Relaxed structures: F-43m ZnS(110) on Cmcm BaZnOS(010)

6 cells of ZnS(110) on 5 of BaZnOS(010), with [1-10] along [10-1]; the film is strained by +2.6% and −4.6% in the plane and +0.1% along its normal. The learned potential PET-MAD placed the film on the substrate, for up to three pairs of terminations. DFT then relaxed up to 6 Å on each side of the interface, with the rest of the substrate held and the rest of the film rigid, and the same atoms of each slab alone.

The strained slab of F-43m ZnS(110) alone (60 S and 60 Zn atoms), relaxed in r2SCAN+rVV10:
120
Lattice="3.932 6.0943 0 -15.7278 6.0943 0 0 0 30.72" pbc="T T F"
S -7.201 3.221 6.675
S -0.648 3.222 6.674
S -11.788 6.268 6.675
S -5.235 6.268 6.674
S 1.318 6.269 6.675
S -9.822 9.316 6.675
Zn -2.583 2.312 7.278
Zn -13.722 5.358 7.278
Zn -7.17 5.359 7.278
Zn -0.617 5.36 7.278
Zn -11.757 8.406 7.278
Zn -5.204 8.406 7.278
Zn -6.183 2.539 8.618
Zn 0.37 2.539 8.617
Zn -10.77 5.585 8.618
Zn -4.217 5.586 8.617
Zn 2.336 5.586 8.617
Zn -8.804 8.633 8.618
S -4.001 3.281 8.742
S -15.142 6.329 8.742
S -8.589 6.328 8.742
S -2.036 6.329 8.742
S -13.176 9.375 8.742
S -6.622 9.375 8.742
Zn -2.887 2.523 10.641
S -7.259 3.267 10.591
S -0.705 3.268 10.59
Zn -14.028 5.57 10.641
Zn -7.474 5.57 10.641
Zn -0.921 5.57 10.641
S -11.846 6.315 10.591
S -5.292 6.315 10.591
S 1.261 6.314 10.59
Zn -12.062 8.617 10.641
Zn -5.508 8.617 10.641
S -9.88 9.362 10.591
Zn -6.178 2.53 12.511
Zn 0.375 2.53 12.511
S -4.002 3.279 12.51
Zn -10.765 5.577 12.511
Zn -4.212 5.577 12.511
Zn 2.341 5.577 12.511
S -15.143 6.326 12.51
S -8.59 6.326 12.51
S -2.036 6.326 12.51
Zn -8.8 8.624 12.511
S -13.177 9.373 12.51
S -6.624 9.373 12.51
Zn -2.902 2.53 14.412
S -7.279 3.279 14.411
S -0.726 3.279 14.411
Zn -14.042 5.577 14.412
Zn -7.489 5.577 14.412
Zn -0.936 5.577 14.412
S -11.866 6.326 14.411
S -5.313 6.326 14.411
S 1.24 6.326 14.411
Zn -12.076 8.624 14.412
Zn -5.523 8.624 14.412
S -9.9 9.373 14.411
Zn -6.178 2.53 16.312
Zn 0.375 2.53 16.312
S -4.002 3.279 16.311
Zn -10.765 5.577 16.312
Zn -4.212 5.577 16.312
Zn 2.341 5.577 16.312
S -15.143 6.326 16.311
S -8.59 6.326 16.311
S -2.036 6.326 16.311
Zn -8.8 8.624 16.312
S -13.177 9.373 16.311
S -6.624 9.373 16.311
Zn -2.902 2.53 18.213
S -7.279 3.279 18.212
S -0.726 3.279 18.212
Zn -14.042 5.577 18.213
Zn -7.489 5.577 18.213
Zn -0.936 5.577 18.213
S -11.866 6.326 18.212
S -5.313 6.326 18.212
S 1.24 6.326 18.212
Zn -12.076 8.624 18.213
Zn -5.523 8.624 18.213
S -9.9 9.373 18.212
Zn -6.167 2.526 20.08
Zn 0.386 2.526 20.08
S -3.985 3.271 20.133
Zn -10.755 5.573 20.08
Zn -4.202 5.573 20.08
Zn 2.352 5.573 20.08
S -15.126 6.318 20.133
S -8.573 6.318 20.133
S -2.019 6.318 20.133
Zn -8.789 8.62 20.08
S -13.16 9.365 20.133
S -6.607 9.365 20.133
S -7.281 3.284 21.981
S -0.728 3.284 21.981
S -11.868 6.331 21.981
S -5.315 6.331 21.981
S 1.238 6.331 21.981
S -9.902 9.378 21.981
Zn -2.909 2.542 22.104
Zn -14.05 5.589 22.104
Zn -7.497 5.589 22.104
Zn -0.943 5.589 22.104
Zn -12.084 8.636 22.104
Zn -5.531 8.636 22.104
Zn -5.864 2.315 23.443
Zn 0.689 2.315 23.443
Zn -10.451 5.363 23.443
Zn -3.898 5.363 23.443
Zn 2.655 5.363 23.443
Zn -8.485 8.41 23.443
S -3.927 3.224 24.046
S -15.068 6.271 24.046
S -8.515 6.271 24.046
S -1.961 6.271 24.046
S -13.102 9.318 24.046
S -6.549 9.318 24.046
